Relaxed surfaces of NiFe2O4 (Imma)

Miller indices refer to the conventional cell with roughly a = 5.9 Å, b = 5.9 Å, c = 8.3 Å. A slab's termination, or an adsorbate's site, needn't be the most stable one. Unless it was free, the lattice is the bulk crystal's, which may come from another functional.

A (001) slab with H added as an adsorbate (8 Fe, 1 H, 4 Ni and 16 O atoms, net moment 7 μB), relaxed in r2SCAN with the first 17 atoms held:
29
Lattice="5.8844 0 0 0 5.8866 0 0 0 22.4379" pbc="T T F"
O 3.031 0.104 5.657
O 5.796 0.104 5.657
Fe 1.471 0.106 6.434
Fe 4.413 0.104 6.772
O 1.471 1.605 7.818
O 1.471 4.494 7.818
O 4.413 1.671 7.944
Ni 0.018 3.049 7.918
Ni 2.924 3.049 7.918
O 4.413 4.425 7.944
Fe 1.471 0.106 8.996
O 3.028 3.048 9.926
O 5.798 3.048 9.926
O 3.028 0.105 10.012
O 5.798 0.105 10.012
Fe 4.413 1.577 9.969
Fe 4.413 4.52 9.969
Fe 1.471 3.012 11.012
Ni 0.032 0.15 12.003
Ni 2.908 0.15 12.002
O 1.47 1.482 12.038
O 4.413 1.507 11.993
O 4.411 4.65 11.996
O 1.471 4.561 12.145
Fe 4.411 3.083 13.067
Fe 1.472 3.692 13.9
O 3.027 3.094 14.224
O 5.793 3.115 14.227
H 1.483 4.836 14.902

A (001) slab with H added as an adsorbate (8 Fe, 1 H, 4 Ni and 16 O atoms, net moment 9 μB), relaxed in r2SCAN with the first 17 atoms held:
29
Lattice="5.8844 0 0 0 5.8866 0 0 0 22.4379" pbc="T T F"
O 3.031 0.104 5.657
O 5.796 0.104 5.657
Fe 1.471 0.106 6.434
Fe 4.413 0.104 6.772
O 1.471 1.605 7.818
O 1.471 4.494 7.818
O 4.413 1.671 7.944
Ni 0.018 3.049 7.918
Ni 2.924 3.049 7.918
O 4.413 4.425 7.944
Fe 1.471 0.106 8.996
O 3.028 3.048 9.926
O 5.798 3.048 9.926
O 3.028 0.105 10.012
O 5.798 0.105 10.012
Fe 4.413 1.577 9.969
Fe 4.413 4.52 9.969
Fe 1.471 2.56 10.717
O 4.413 1.495 11.976
O 4.414 4.607 12.035
Ni 2.969 0.126 12.07
Ni 5.858 0.126 12.07
O 1.471 1.472 12.185
O 1.471 4.901 12.922
Fe 4.414 3.024 13.188
Fe 1.472 2.913 13.49
H 1.471 5.263 13.823
O 3.029 2.878 14.298
O 5.799 2.877 14.298

A (001) slab (8 Fe, 4 Ni and 16 O atoms, net moment 8 μB), relaxed in r2SCAN with the first 17 atoms held:
28
Lattice="5.8844 0 0 0 5.8866 0 0 0 22.4379" pbc="T T F"
O 3.031 0.104 5.657
O 5.796 0.104 5.657
Fe 1.471 0.106 6.434
Fe 4.413 0.104 6.772
O 1.471 1.605 7.818
O 1.471 4.494 7.818
O 4.413 1.671 7.944
Ni 0.018 3.049 7.918
Ni 2.924 3.049 7.918
O 4.413 4.425 7.944
Fe 1.471 0.106 8.996
O 3.028 3.048 9.926
O 5.798 3.048 9.926
O 3.028 0.105 10.012
O 5.798 0.105 10.012
Fe 4.413 1.577 9.969
Fe 4.413 4.52 9.969
Fe 1.471 3.047 10.941
Ni 0.019 0.102 12.02
Ni 2.924 0.102 12.02
O 4.413 1.48 11.992
O 4.414 4.612 11.995
O 1.471 1.546 12.117
O 1.471 4.543 12.123
Fe 4.414 3.044 13.166
Fe 1.472 3.04 13.503
O 3.031 3.034 14.281
O 5.796 3.034 14.281

A (001) slab (8 Fe, 4 Ni and 16 O atoms, net moment 8 μB), relaxed in HSE06+D4 with the first 17 atoms held:
28
Lattice="5.8844 0 0 0 5.8866 0 0 0 22.4379" pbc="T T F"
O 3.031 0.104 5.657
O 5.796 0.104 5.657
Fe 1.471 0.106 6.434
Fe 4.413 0.104 6.772
O 1.471 1.605 7.818
O 1.471 4.494 7.818
O 4.413 1.671 7.944
Ni 0.018 3.049 7.918
Ni 2.924 3.049 7.918
O 4.413 4.425 7.944
Fe 1.471 0.106 8.996
O 3.028 3.048 9.926
O 5.798 3.048 9.926
O 3.028 0.105 10.012
O 5.798 0.105 10.012
Fe 4.413 1.577 9.969
Fe 4.413 4.52 9.969
Fe 1.471 3.05 10.947
O 4.413 1.473 12.024
O 4.413 4.62 12.026
Ni 0.03 0.105 12.083
Ni 2.912 0.105 12.083
O 1.471 1.578 12.144
O 1.471 4.519 12.147
Fe 4.413 3.045 13.194
Fe 1.471 3.048 13.575
O 3.039 3.031 14.326
O 5.788 3.031 14.326

A (001) slab with H added as an adsorbate (8 Fe, 1 H, 4 Ni and 16 O atoms, net moment 9 μB), relaxed in HSE06+D4 with the first 17 atoms held:
29
Lattice="5.8844 0 0 0 5.8866 0 0 0 22.4379" pbc="T T F"
O 3.031 0.104 5.657
O 5.796 0.104 5.657
Fe 1.471 0.106 6.434
Fe 4.413 0.104 6.772
O 1.471 1.605 7.818
O 1.471 4.494 7.818
O 4.413 1.671 7.944
Ni 0.018 3.049 7.918
Ni 2.924 3.049 7.918
O 4.413 4.425 7.944
Fe 1.471 0.106 8.996
O 3.028 3.048 9.926
O 5.798 3.048 9.926
O 3.028 0.105 10.012
O 5.798 0.105 10.012
Fe 4.413 1.577 9.969
Fe 4.413 4.52 9.969
Fe 1.471 2.557 10.733
O 4.413 1.498 11.967
O 4.414 4.615 12.038
Ni 2.966 0.129 12.095
Ni 5.861 0.128 12.094
O 1.471 1.471 12.231
O 1.471 4.863 12.905
Fe 4.414 3.027 13.188
Fe 1.472 2.889 13.555
H 1.471 5.212 13.807
O 3.041 2.883 14.325
O 5.786 2.883 14.325
